Relaxed structures from a DFT study of an O vacancy holding one H in amorphous Ga-Zn oxide (Ga:Zn = 5:1)

They can include metastable forms and reference structures, such as a clean host or a free molecule. Learned potentials proposed many of the starting structures, and made any amorphous part.

A periodic cell (Ga60HO101Zn12, charge +1), relaxed in r2SCAN:
174
Lattice="12.8299 0 0 0 12.8299 0 0 0 12.8299" pbc="T T T"
O 10.047 12.223 0.041
Ga 5.533 3.717 0.09
Ga 1.099 7.58 0.094
O 9.487 8.576 0.07
O 12.669 3.888 0.167
O 10.134 4.624 0.16
O 12.113 6.644 0.309
Ga 5.488 6.973 0.398
O 3.763 0.713 0.647
O 3.014 3.303 0.577
Ga 11.171 8.238 0.575
O 0.078 11.652 0.668
Ga 0.291 2.146 0.819
O 4.793 5.255 0.82
Ga 8.552 4.069 0.916
O 11.421 1.482 0.972
O 4.085 7.956 0.984
Ga 3.738 11.807 1.014
Ga 7.131 1.282 1.13
Ga 2.979 5.078 1.144
O 5.499 11.172 1.169
O 8.796 2.243 1.282
Ga 11.639 5.105 1.323
Ga 8.802 11.377 1.29
O 5.858 2.554 1.466
Ga 8.356 8.307 1.465
O 2.786 10.31 1.497
Ga 11.517 12.504 1.495
O 6.839 7.232 1.587
Ga 3.233 1.935 1.818
Zn 0.822 10.007 1.786
O 1.475 7.975 1.941
O 7.575 12.631 2.094
O 1.407 1.663 2.215
O 7.926 9.96 2.206
O 11.261 8.744 2.366
O 7.931 4.518 2.539
O 9.123 6.955 2.54
O 10.285 11.477 2.479
Zn 10.258 2.182 2.627
Zn 3.527 8.739 2.635
O 11.211 3.842 2.706
O 2.186 5.164 2.799
Ga 6.478 11.072 2.825
O 12.106 6.14 2.96
Ga 7.386 6.21 3.139
Ga 1.078 6.653 3.148
Zn 6.338 3.482 3.188
O 12.081 0.44 3.283
O 3.825 2.537 3.414
Ga 10.606 7.421 3.493
O 12.8 10.462 3.498
O 4.508 12.441 3.458
O 5.295 9.827 3.701
Ga 10.955 10.225 3.667
Ga 0.919 0.936 3.911
O 5.939 5.181 3.934
O 9.51 1.133 4.149
O 6.446 1.817 4.167
Zn 2.417 3.784 4.186
O 2.724 9.739 4.23
Ga 11.428 4.77 4.306
Ga 4.705 1.203 4.357
O 4.185 7.383 4.436
Ga 7.794 0.644 4.528
Ga 4.073 11.026 4.538
O 7.161 11.737 4.519
O 7.242 7.437 4.583
O 10.025 8.898 4.594
O 1.879 12.398 4.74
Ga 11 0.264 4.777
Ga 1.161 10.698 4.798
O 1.25 2.446 4.898
O 1.32 7.129 4.864
O 10.463 6.227 4.954
Ga 5.702 8.525 5.023
Ga 4.738 5.757 5.136
O 0.164 4.745 5.424
O 10.881 11.367 5.368
O 10.735 3.419 5.457
Ga 2.682 8.277 5.543
Ga 8.502 8.472 5.537
O 3.605 4.394 5.654
O 12.305 0.937 5.898
Ga 12.58 2.904 5.898
O 7.024 9.462 6.016
O 4.031 1.42 6.091
O 1.248 9.636 6.271
O 4.167 11.452 6.313
Ga 7.188 11.383 6.373
O 7.545 0.481 6.458
Ga 1.075 5.974 6.528
O 4.386 8.831 6.462
Zn 2.75 12.795 6.589
Ga 4.356 3.095 6.727
Ga 10.793 6.67 6.688
O 5.359 6.136 6.938
O 6.251 3.31 6.973
O 2.51 7.103 7.033
O 9.416 7.852 7.041
O 12.517 7.19 7.198
O 8.768 10.754 7.235
Ga 10.514 11.209 7.188
Ga 10.276 3.647 7.284
Ga 0.178 8.919 7.544
Ga 7.384 1.91 7.567
O 11.931 2.714 7.657
Ga 6.619 5.019 7.716
O 8.332 5.455 7.722
O 1.201 12.278 7.687
Ga 12.551 0.668 7.78
Ga 4.581 10.259 7.793
O 1.333 4.667 7.948
O 10.898 5.272 7.878
Ga 4.165 7.292 7.885
O 9.07 2.483 8.043
O 11.447 9.825 8.04
O 6.306 10.964 8.061
O 10.943 12.703 8.176
O 3.958 3.36 8.528
Ga 7.716 9.835 8.523
Ga 8.769 6.985 8.635
O 7.283 8.069 8.927
O 4.473 8.753 8.995
O 1.221 9.225 9.02
Ga 1.639 10.999 8.974
O 3.47 11.31 9.001
Zn 0.239 3.393 9.07
Ga 2.764 4.732 9.088
O 6.469 1.605 9.219
Zn 9.98 1.193 9.31
O 0.337 1.452 9.371
Zn 11.873 6.169 9.42
O 3.55 6.323 9.416
O 6.345 4.597 9.541
O 10.377 7.457 9.564
Ga 10.603 9.268 9.645
Ga 5.379 3.041 9.693
O 8.921 9.989 9.892
Zn 2.184 7.72 9.983
O 8.789 12.719 10.172
Zn 5.782 8.161 10.285
O 0.655 6.563 10.401
O 3.085 0.914 10.505
O 12.098 4.412 10.469
H 8.662 5.922 10.475
Ga 7.103 0.467 10.573
O 2.07 3.853 10.622
O 0.914 11.615 10.618
Ga 3.995 12.129 10.58
Ga 1.219 0.599 10.667
O 5.811 12.036 10.89
O 10.328 2.171 11.003
Ga 7.267 5.436 10.95
O 11.119 10.48 10.965
Ga 9.371 11.268 11.242
O 4.761 2.969 11.409
Ga 0.83 5.037 11.473
O 6.06 6.682 11.505
Ga 2.933 2.46 11.69
Ga 11.092 3.602 11.749
O 2.25 8.494 11.753
O 5.405 9.232 11.866
Ga 12.683 10.753 11.903
O 3.503 11.166 12.044
O 7.436 1.241 12.167
O 1.22 1.644 12.152
Ga 6.171 10.813 12.307
Zn 9.504 1.236 12.446
O 7.253 4.275 12.406
O 7.964 10.932 12.435
Ga 3.615 9.335 12.585
O 1.876 5.868 12.771
O 12.724 9.119 12.788

A periodic cell (Ga60HO101Zn12, charge +1), relaxed in HSE06:
174
Lattice="12.8299 0 0 0 12.8299 0 0 0 12.8299" pbc="T T T"
O 10.038 12.218 0.044
Ga 5.529 3.712 0.092
Ga 1.098 7.574 0.101
O 9.491 8.557 0.085
O 12.654 3.88 0.166
O 10.131 4.623 0.161
O 12.112 6.642 0.317
Ga 5.489 6.957 0.406
O 3.011 3.289 0.573
Ga 11.175 8.234 0.583
O 3.757 0.696 0.664
O 0.063 11.648 0.664
Ga 0.279 2.136 0.806
O 4.774 5.248 0.807
Ga 8.547 4.072 0.913
O 11.418 1.469 0.98
O 4.111 7.973 0.976
Ga 3.739 11.792 1.006
Ga 7.138 1.287 1.13
Ga 2.966 5.06 1.138
O 5.498 11.168 1.169
O 8.797 2.25 1.282
Ga 11.637 5.101 1.323
Ga 8.796 11.374 1.288
O 5.873 2.56 1.467
Ga 8.353 8.305 1.471
O 2.781 10.306 1.488
Ga 11.509 12.495 1.498
O 6.845 7.219 1.586
Ga 3.208 1.92 1.812
Zn 0.819 10.003 1.779
O 1.482 7.959 1.94
O 7.569 12.626 2.077
O 1.389 1.652 2.202
O 7.918 9.961 2.198
O 11.267 8.736 2.37
O 7.94 4.528 2.535
O 10.284 11.464 2.473
Zn 10.255 2.186 2.63
O 9.117 6.968 2.557
Zn 3.526 8.748 2.623
O 11.203 3.851 2.709
O 2.184 5.153 2.791
Ga 6.48 11.079 2.826
O 12.109 6.136 2.956
Ga 7.388 6.212 3.144
Ga 1.08 6.639 3.144
Zn 6.363 3.484 3.192
O 12.073 0.432 3.287
O 3.808 2.511 3.404
Ga 10.608 7.421 3.494
O 12.802 10.457 3.495
O 4.515 12.434 3.482
O 5.307 9.831 3.708
Ga 10.959 10.223 3.665
Ga 0.908 0.935 3.902
O 5.954 5.181 3.942
O 9.508 1.129 4.16
O 6.445 1.822 4.177
Zn 2.431 3.772 4.188
O 2.735 9.74 4.231
Ga 11.432 4.773 4.306
Ga 4.705 1.203 4.355
O 4.198 7.379 4.444
O 7.162 11.754 4.521
Ga 7.793 0.658 4.553
O 7.24 7.437 4.589
O 10.025 8.899 4.587
Ga 4.088 11.016 4.55
O 1.859 12.4 4.738
Ga 11 0.262 4.781
Ga 1.169 10.694 4.785
O 1.224 2.451 4.875
O 1.338 7.115 4.856
O 10.479 6.232 4.953
Ga 5.707 8.528 5.025
Ga 4.752 5.757 5.14
O 0.158 4.746 5.43
O 10.88 11.369 5.37
O 10.738 3.425 5.46
Ga 2.689 8.27 5.532
Ga 8.505 8.47 5.529
O 3.63 4.382 5.646
O 12.296 0.941 5.905
Ga 12.575 2.906 5.895
O 7.038 9.469 6.004
O 4.03 1.427 6.087
O 1.236 9.624 6.248
O 4.152 11.443 6.321
Ga 7.199 11.383 6.367
O 7.542 0.489 6.469
Ga 1.071 5.98 6.526
O 4.39 8.833 6.454
Zn 2.746 12.793 6.577
Ga 4.366 3.093 6.731
Ga 10.795 6.67 6.687
O 5.355 6.131 6.946
O 6.255 3.312 6.992
O 2.513 7.104 7.022
O 9.416 7.846 7.028
O 12.516 7.196 7.187
O 8.772 10.766 7.234
Ga 10.52 11.209 7.188
Ga 10.288 3.644 7.284
Ga 0.179 8.923 7.533
Ga 7.39 1.916 7.579
O 11.937 2.718 7.653
Ga 6.614 5.022 7.731
O 8.317 5.47 7.744
O 1.205 12.275 7.695
Ga 12.556 0.661 7.778
Ga 4.585 10.257 7.792
O 1.34 4.671 7.944
O 10.886 5.274 7.875
Ga 4.158 7.294 7.878
O 9.077 2.486 8.04
O 11.448 9.824 8.039
O 6.309 10.963 8.045
O 10.95 12.701 8.175
O 3.966 3.367 8.53
Ga 7.723 9.851 8.519
Ga 8.765 7.003 8.627
O 7.298 8.094 8.934
O 4.488 8.748 8.976
O 1.225 9.232 9.002
Ga 1.644 11.001 8.981
O 3.474 11.301 9.014
Zn 0.244 3.393 9.065
Ga 2.766 4.735 9.082
O 6.479 1.618 9.231
Zn 9.982 1.194 9.314
O 0.35 1.45 9.358
Zn 11.845 6.167 9.437
O 3.534 6.329 9.404
O 6.341 4.603 9.553
O 10.366 7.47 9.56
Ga 10.602 9.276 9.641
Ga 5.381 3.048 9.699
O 8.931 10.012 9.88
Zn 2.162 7.717 9.986
O 8.789 12.729 10.189
Zn 5.79 8.168 10.284
O 0.638 6.562 10.404
O 3.081 0.909 10.515
O 12.098 4.409 10.47
H 8.668 5.927 10.496
Ga 7.104 0.476 10.583
O 2.07 3.861 10.618
O 0.907 11.617 10.619
Ga 3.996 12.128 10.585
Ga 1.217 0.599 10.662
O 5.808 12.054 10.904
O 10.34 2.174 11.013
Ga 7.264 5.444 10.959
O 11.117 10.474 10.97
Ga 9.37 11.271 11.245
O 4.756 2.972 11.409
Ga 0.826 5.039 11.465
O 6.063 6.692 11.514
Ga 2.926 2.465 11.681
Ga 11.089 3.611 11.749
O 2.253 8.476 11.761
O 5.399 9.258 11.842
Ga 12.677 10.751 11.904
O 3.499 11.16 12.041
O 1.214 1.647 12.142
O 7.439 1.246 12.172
Ga 6.173 10.82 12.309
Zn 9.507 1.234 12.447
O 7.244 4.282 12.412
O 7.965 10.925 12.431
Ga 3.621 9.329 12.571
O 1.859 5.855 12.776
O 12.725 9.116 12.791

A periodic cell (Ga60HO101Zn12, net moment 1 μB), relaxed in r2SCAN:
174
Lattice="12.8299 0 0 0 12.8299 0 0 0 12.8299" pbc="T T T"
O 10.065 12.242 0.021
Ga 5.577 3.753 0.067
Ga 1.128 7.578 0.082
O 9.498 8.506 0.073
O 10.177 4.562 0.167
O 12.15 6.621 0.311
O 0.158 4.012 0.401
Ga 5.514 6.963 0.397
O 3.07 3.301 0.577
Ga 11.186 8.195 0.584
O 3.824 0.706 0.675
O 0.091 11.634 0.671
Ga 0.283 2.214 0.798
O 4.811 5.263 0.829
Ga 8.578 4.091 0.939
O 11.441 1.475 0.983
O 4.132 7.997 0.958
Ga 3.758 11.803 1.04
Ga 7.181 1.296 1.095
Ga 2.979 5.074 1.128
O 5.516 11.143 1.174
O 8.828 2.257 1.302
Ga 11.688 5.028 1.286
Ga 8.823 11.395 1.278
O 5.911 2.573 1.433
Ga 8.373 8.295 1.482
O 2.791 10.321 1.519
Ga 11.553 12.504 1.509
O 6.839 7.243 1.617
Ga 3.226 1.928 1.811
Zn 0.833 10 1.783
O 1.498 7.968 1.943
O 7.587 12.636 2.075
O 1.409 1.634 2.198
O 7.96 9.962 2.204
O 11.252 8.722 2.372
O 10.306 11.468 2.466
O 7.934 4.519 2.56
O 9.116 6.953 2.58
Zn 3.517 8.73 2.618
Zn 10.269 2.176 2.653
O 11.21 3.83 2.722
O 2.218 5.177 2.801
Ga 6.502 11.053 2.819
O 12.107 6.125 2.963
Ga 1.076 6.641 3.144
Zn 6.324 3.478 3.168
Ga 7.382 6.205 3.16
O 12.089 0.426 3.3
O 3.833 2.539 3.405
Ga 10.619 7.396 3.511
O 12.8 10.442 3.496
O 4.497 12.439 3.47
O 5.306 9.823 3.704
Ga 10.952 10.207 3.663
Ga 0.937 0.93 3.891
O 5.931 5.169 3.943
O 9.518 1.114 4.166
O 6.443 1.816 4.164
Zn 2.413 3.781 4.172
O 2.726 9.729 4.236
Ga 11.45 4.763 4.309
Ga 4.7 1.205 4.359
O 4.182 7.377 4.433
Ga 7.792 0.644 4.519
Ga 4.077 11.014 4.539
O 7.171 11.734 4.505
O 7.237 7.418 4.617
O 10.03 8.883 4.61
O 1.87 12.386 4.745
Ga 11.015 0.254 4.799
Ga 1.159 10.684 4.798
O 1.259 2.431 4.894
O 1.311 7.123 4.865
O 10.484 6.212 4.984
Ga 5.701 8.519 5.03
Ga 4.724 5.749 5.137
O 0.188 4.727 5.428
O 10.893 11.351 5.373
O 10.763 3.401 5.461
Ga 2.679 8.261 5.539
Ga 8.505 8.457 5.562
O 3.583 4.391 5.657
O 12.313 0.928 5.923
Ga 12.603 2.891 5.919
O 7.03 9.472 6
O 4.018 1.421 6.095
O 1.236 9.62 6.271
O 4.161 11.44 6.317
O 7.52 0.476 6.447
Ga 7.186 11.379 6.365
Ga 1.065 5.961 6.547
O 4.386 8.821 6.462
Zn 2.744 12.783 6.588
Ga 4.326 3.099 6.742
Ga 10.766 6.652 6.732
O 5.343 6.126 6.939
O 6.226 3.306 6.965
O 2.504 7.091 7.032
O 9.401 7.843 7.08
O 12.506 7.174 7.223
O 8.77 10.766 7.238
Ga 10.525 11.185 7.194
Ga 10.288 3.623 7.277
Ga 7.36 1.907 7.554
Ga 0.177 8.905 7.554
O 11.944 2.703 7.681
Ga 6.618 5.014 7.705
O 8.332 5.457 7.681
O 1.207 12.254 7.697
Ga 12.562 0.656 7.803
Ga 4.582 10.246 7.8
O 10.903 5.239 7.9
Ga 4.151 7.275 7.897
O 9.059 2.463 7.996
O 1.291 4.667 7.985
O 11.437 9.794 8.055
O 6.301 10.972 8.056
O 10.954 12.68 8.177
O 3.936 3.372 8.543
Ga 7.724 9.866 8.537
Ga 8.714 6.965 8.689
O 7.244 8.108 8.877
O 4.455 8.741 8.995
O 1.225 9.21 9.027
Ga 1.652 10.984 8.996
O 3.483 11.305 9.023
Ga 2.713 4.726 9.134
O 6.466 1.613 9.216
Zn 0.186 3.377 9.165
Zn 9.942 1.153 9.28
O 0.36 1.431 9.385
Zn 11.908 6.151 9.435
O 3.532 6.31 9.428
O 6.364 4.601 9.527
O 10.364 7.413 9.593
Ga 5.382 3.061 9.688
Ga 10.595 9.225 9.666
O 8.921 9.956 9.915
Zn 2.167 7.687 10.018
O 8.752 12.65 10.092
Zn 5.8 8.151 10.269
O 3.096 0.921 10.516
H 9.182 4.843 10.501
O 0.652 6.526 10.467
Ga 7.13 0.496 10.579
O 12.049 4.403 10.553
O 0.92 11.606 10.632
Ga 4.011 12.142 10.597
Ga 1.23 0.592 10.697
O 2.015 3.841 10.653
O 10.276 2.179 10.902
Ga 7.384 5.489 10.88
O 5.824 12.078 10.921
O 11.124 10.462 10.965
Ga 10.371 3.974 11.185
Ga 9.381 11.283 11.231
O 4.773 2.992 11.403
O 6.12 6.697 11.508
Ga 0.756 4.992 11.609
Ga 2.938 2.478 11.691
O 2.239 8.555 11.743
O 5.414 9.273 11.807
Ga 12.687 10.733 11.908
O 7.526 1.272 12.147
O 3.508 11.185 12.062
O 1.248 1.627 12.182
Ga 6.195 10.826 12.305
O 7.3 4.338 12.401
O 7.99 10.918 12.436
Zn 9.69 1.328 12.494
Ga 3.643 9.349 12.554
O 1.999 5.931 12.704
O 12.725 9.104 12.802

A periodic cell (Ga60HO101Zn12, net moment 1 μB), relaxed in HSE06:
174
Lattice="12.8299 0 0 0 12.8299 0 0 0 12.8299" pbc="T T T"
O 10.057 12.238 0.023
Ga 5.573 3.746 0.071
Ga 1.127 7.572 0.089
O 9.503 8.489 0.089
O 10.173 4.562 0.169
O 12.15 6.622 0.323
O 0.145 4.004 0.393
Ga 5.512 6.948 0.409
O 3.065 3.286 0.574
Ga 11.191 8.193 0.592
O 3.817 0.689 0.693
O 0.073 11.63 0.665
Ga 0.275 2.208 0.787
O 4.794 5.255 0.822
Ga 8.575 4.092 0.937
O 11.439 1.466 0.988
O 4.155 8.016 0.952
Ga 3.76 11.788 1.034
Ga 7.187 1.3 1.098
Ga 2.966 5.055 1.124
O 5.516 11.14 1.175
O 8.828 2.262 1.303
Ga 11.686 5.024 1.286
Ga 8.818 11.393 1.275
O 5.924 2.578 1.436
Ga 8.37 8.293 1.487
O 2.781 10.323 1.515
Ga 11.545 12.499 1.51
O 6.846 7.23 1.616
Ga 3.203 1.913 1.807
Zn 0.827 10.002 1.775
O 1.505 7.954 1.943
O 7.581 12.63 2.059
O 1.392 1.624 2.187
O 7.953 9.963 2.195
O 11.259 8.718 2.377
O 10.304 11.458 2.46
O 7.945 4.529 2.557
O 9.111 6.967 2.596
Zn 3.501 8.739 2.601
Zn 10.267 2.182 2.656
O 11.205 3.838 2.726
O 2.213 5.164 2.795
Ga 6.506 11.059 2.821
O 12.111 6.124 2.962
Ga 1.079 6.629 3.142
Zn 6.351 3.48 3.175
Ga 7.385 6.208 3.165
O 12.079 0.423 3.302
O 3.817 2.513 3.398
Ga 10.622 7.397 3.511
O 12.802 10.441 3.495
O 4.502 12.433 3.494
O 5.32 9.829 3.714
Ga 10.957 10.206 3.661
Ga 0.925 0.93 3.883
O 5.947 5.169 3.952
O 9.516 1.113 4.177
O 6.442 1.819 4.174
Zn 2.427 3.77 4.176
O 2.739 9.73 4.237
Ga 11.454 4.768 4.31
Ga 4.701 1.205 4.358
O 4.197 7.372 4.443
Ga 7.792 0.657 4.545
O 7.174 11.75 4.508
O 7.236 7.418 4.622
O 10.03 8.886 4.603
Ga 4.094 11.004 4.552
O 1.851 12.39 4.744
Ga 11.014 0.254 4.801
Ga 1.169 10.681 4.786
O 1.233 2.437 4.874
O 1.33 7.109 4.858
O 10.498 6.219 4.982
Ga 5.707 8.522 5.032
Ga 4.74 5.748 5.143
O 0.182 4.73 5.435
O 10.89 11.354 5.373
O 10.764 3.41 5.463
Ga 2.689 8.255 5.529
O 3.609 4.381 5.649
Ga 8.51 8.453 5.553
O 12.304 0.933 5.928
Ga 12.596 2.894 5.915
O 7.045 9.477 5.99
O 4.018 1.427 6.091
O 1.227 9.61 6.249
O 4.148 11.431 6.326
Ga 7.198 11.379 6.36
O 7.516 0.483 6.458
Ga 1.064 5.967 6.546
O 4.391 8.824 6.453
Zn 2.741 12.781 6.576
Ga 4.335 3.096 6.747
Ga 10.773 6.653 6.727
O 5.341 6.122 6.949
O 6.229 3.307 6.985
O 2.509 7.092 7.021
O 9.405 7.838 7.066
O 12.507 7.181 7.211
O 8.775 10.777 7.238
Ga 10.53 11.187 7.192
Ga 10.296 3.622 7.277
Ga 0.179 8.91 7.542
Ga 7.365 1.912 7.567
O 11.948 2.708 7.676
Ga 6.614 5.017 7.722
O 8.32 5.468 7.698
O 1.211 12.253 7.706
Ga 12.566 0.65 7.799
Ga 4.587 10.243 7.799
O 10.892 5.244 7.895
Ga 4.145 7.275 7.892
O 9.064 2.466 7.992
O 1.298 4.672 7.981
O 6.306 10.967 8.04
O 11.44 9.796 8.051
O 10.96 12.679 8.175
O 3.941 3.376 8.546
Ga 7.731 9.875 8.529
Ga 8.719 6.976 8.678
O 7.267 8.124 8.888
O 4.476 8.734 8.977
O 1.228 9.217 9.01
Ga 1.657 10.987 9.001
O 3.487 11.293 9.035
Ga 2.713 4.727 9.13
O 6.473 1.624 9.228
Zn 0.19 3.378 9.158
Zn 9.943 1.154 9.283
O 0.37 1.43 9.371
O 3.514 6.316 9.416
O 6.357 4.603 9.538
Zn 11.883 6.149 9.451
O 10.357 7.428 9.585
Ga 5.381 3.064 9.694
Ga 10.593 9.237 9.658
O 8.929 9.978 9.9
Zn 2.143 7.681 10.021
O 8.751 12.661 10.108
Zn 5.812 8.157 10.27
O 3.093 0.914 10.526
O 12.046 4.398 10.55
H 9.195 4.852 10.498
O 0.635 6.521 10.474
Ga 7.129 0.502 10.588
O 2.016 3.846 10.65
O 0.914 11.608 10.632
Ga 4.012 12.139 10.602
Ga 1.228 0.593 10.69
O 10.274 2.184 10.908
Ga 7.369 5.495 10.892
O 5.82 12.093 10.934
O 11.12 10.459 10.967
Ga 10.371 3.974 11.189
Ga 9.379 11.286 11.232
O 4.767 2.994 11.406
O 6.114 6.705 11.521
Ga 0.75 4.988 11.605
Ga 2.931 2.481 11.684
O 2.244 8.536 11.751
O 5.411 9.296 11.784
Ga 12.679 10.732 11.906
O 3.508 11.177 12.061
O 7.524 1.275 12.153
O 1.242 1.629 12.171
Ga 6.197 10.831 12.308
O 7.292 4.343 12.408
O 7.99 10.913 12.433
Zn 9.688 1.325 12.494
Ga 3.651 9.342 12.537
O 1.984 5.919 12.711
O 12.727 9.103 12.802

A periodic cell (Ga60HO101Zn12, charge -1), relaxed in r2SCAN:
174
Lattice="12.8299 0 0 0 12.8299 0 0 0 12.8299" pbc="T T T"
O 12.731 9.138 0.012
O 10.216 4.562 0.127
Ga 1.123 7.582 0.079
O 9.511 8.505 0.094
O 10.069 12.255 0.057
O 12.157 6.652 0.345
Ga 5.535 6.986 0.346
O 0.177 4.024 0.425
O 3.085 3.314 0.57
Ga 11.196 8.219 0.63
O 3.864 0.71 0.717
O 0.121 11.657 0.733
Ga 0.293 2.22 0.799
O 4.846 5.281 0.805
Ga 8.586 4.134 0.854
O 11.449 1.486 1.014
O 4.131 7.973 0.972
Ga 7.19 1.323 1.069
Ga 3.019 5.085 1.139
Ga 3.771 11.811 1.085
O 5.526 11.135 1.191
O 8.833 2.296 1.26
O 5.94 2.631 1.346
Ga 11.69 5.04 1.287
Ga 8.822 11.412 1.298
Ga 8.391 8.293 1.505
O 2.803 10.313 1.541
O 6.85 7.254 1.592
Ga 11.559 12.515 1.551
Ga 3.207 1.947 1.803
Zn 0.836 9.997 1.836
O 1.492 7.973 1.958
O 7.586 12.668 2.067
O 1.403 1.64 2.217
O 7.967 9.965 2.209
O 11.185 8.734 2.429
O 7.906 4.54 2.469
O 10.3 11.465 2.49
Zn 10.236 2.23 2.646
O 9.109 6.958 2.629
Zn 3.513 8.685 2.639
O 11.186 3.867 2.725
O 2.231 5.186 2.808
Ga 6.498 11.016 2.82
O 12.093 6.145 2.986
Zn 6.31 3.479 3.11
Ga 7.375 6.201 3.152
Ga 1.067 6.638 3.156
O 12.092 0.407 3.31
O 3.825 2.558 3.397
O 12.77 10.402 3.549
O 4.457 12.424 3.468
Ga 10.598 7.406 3.591
O 5.287 9.803 3.707
Ga 10.906 10.204 3.722
Ga 0.92 0.936 3.926
O 5.926 5.157 3.91
O 9.491 1.128 4.129
O 6.416 1.796 4.087
Zn 2.379 3.783 4.19
O 2.712 9.704 4.248
Ga 4.673 1.204 4.338
Ga 11.432 4.783 4.332
O 4.176 7.355 4.432
Ga 7.764 0.625 4.455
Ga 4.054 10.998 4.54
O 7.164 11.706 4.466
O 7.223 7.396 4.636
O 9.995 8.87 4.723
O 1.853 12.365 4.748
Ga 10.983 0.278 4.784
Ga 1.149 10.661 4.83
O 1.212 2.446 4.917
O 1.29 7.126 4.88
Ga 5.702 8.503 5.03
Ga 4.746 5.728 5.137
O 10.524 6.245 5.063
O 10.733 3.409 5.444
O 0.172 4.724 5.443
O 10.825 11.377 5.362
Ga 2.684 8.232 5.553
O 3.582 4.388 5.654
Ga 8.475 8.376 5.686
O 12.297 0.906 5.902
Ga 12.522 2.899 5.951
O 7.021 9.466 5.997
O 3.96 1.397 6.064
O 1.249 9.589 6.301
O 4.12 11.401 6.323
Ga 7.181 11.353 6.334
O 7.479 0.435 6.382
O 4.406 8.78 6.471
Ga 1.022 5.965 6.562
Zn 2.715 12.764 6.593
Ga 4.282 3.069 6.736
O 8.479 4.882 6.821
O 6.156 3.177 6.933
O 5.456 6.09 6.912
Ga 10.639 6.564 6.869
O 2.525 7.045 7.029
Ga 9.948 3.734 7.171
Ga 10.52 11.218 7.188
O 12.447 7.142 7.274
O 9.216 7.665 7.265
O 8.764 10.789 7.252
Ga 7.324 1.824 7.54
Ga 6.828 4.895 7.459
Ga 0.162 8.87 7.561
O 11.851 2.652 7.673
O 1.181 12.246 7.696
Ga 12.546 0.706 7.801
Ga 4.574 10.23 7.808
Ga 4.197 7.215 7.881
O 9.02 2.335 7.999
O 1.26 4.676 7.999
O 10.839 5.179 8.038
O 11.436 9.81 8.005
O 6.275 11.025 8.04
O 10.985 12.656 8.219
O 3.917 3.373 8.534
Ga 7.737 10.022 8.627
O 7.212 8.313 8.986
O 4.377 8.72 8.99
Ga 1.632 10.993 9.003
O 3.471 11.297 9.042
Zn 0.071 3.418 9.085
Ga 2.696 4.714 9.132
O 1.173 9.221 9.058
O 6.416 1.581 9.204
Ga 8.692 7.143 9.167
Zn 9.956 1.161 9.28
O 0.461 1.49 9.332
O 6.535 4.579 9.323
O 3.553 6.283 9.412
Zn 11.928 6.175 9.481
Ga 5.432 3.129 9.603
O 10.5 7.552 9.717
Ga 10.721 9.351 9.69
O 9.012 10.012 9.941
Zn 2.208 7.702 10.015
O 8.735 12.655 10.087
Zn 5.733 8.187 10.278
H 9.26 4.537 10.365
O 3.142 0.94 10.543
O 0.697 6.539 10.503
Ga 7.112 0.505 10.57
O 12.103 4.407 10.579
Ga 4.01 12.138 10.613
Ga 1.259 0.65 10.681
O 2.07 3.867 10.684
Ga 7.441 5.592 10.688
O 0.968 11.65 10.66
O 10.456 2.075 10.929
O 5.832 12.053 10.923
O 11.192 10.586 10.99
Ga 10.43 3.893 11.155
O 4.821 3.084 11.333
Ga 9.406 11.338 11.262
O 6.078 6.667 11.439
Ga 0.803 4.98 11.619
Ga 2.994 2.516 11.678
O 2.242 8.574 11.755
O 5.414 9.253 11.866
Ga 12.746 10.783 11.956
O 7.543 1.288 12.122
O 3.534 11.193 12.097
O 1.282 1.646 12.192
O 7.366 4.428 12.267
Ga 6.201 10.821 12.32
O 7.998 10.931 12.449
Zn 9.724 1.341 12.508
Ga 3.631 9.358 12.608
O 2.012 5.943 12.736
Ga 5.661 3.832 12.807
